Relaxed structures from a DFT study of gaseous Rh(CO); name: carbonylrhodium

They can include metastable forms and fragments. An ion may have rearranged or come apart. Learned potentials proposed many of the starting structures.

The neutral form of Rh(CO) (1 C, 1 O and 1 Rh atoms, doublet), relaxed in ωB97X-D3(BJ):
3
pbc="F F F"
Rh 0.943 1.27 0.258
C -0.135 -0.182 -0.037
O -0.808 -1.088 -0.221

The cation of Rh(CO) (1 C, 1 O and 1 Rh atoms, charge +1, triplet), relaxed in ωB97X-D3(BJ):
3
pbc="F F F"
Rh 0.975 1.355 0.292
C -0.166 -0.23 -0.049
O -0.809 -1.125 -0.243

The anion of Rh(CO) (1 C, 1 O and 1 Rh atoms, charge -1, singlet), relaxed in ωB97X-D3(BJ):
3
pbc="F F F"
Rh 0.886 1.233 0.265
C -0.103 -0.146 -0.031
O -0.782 -1.087 -0.234
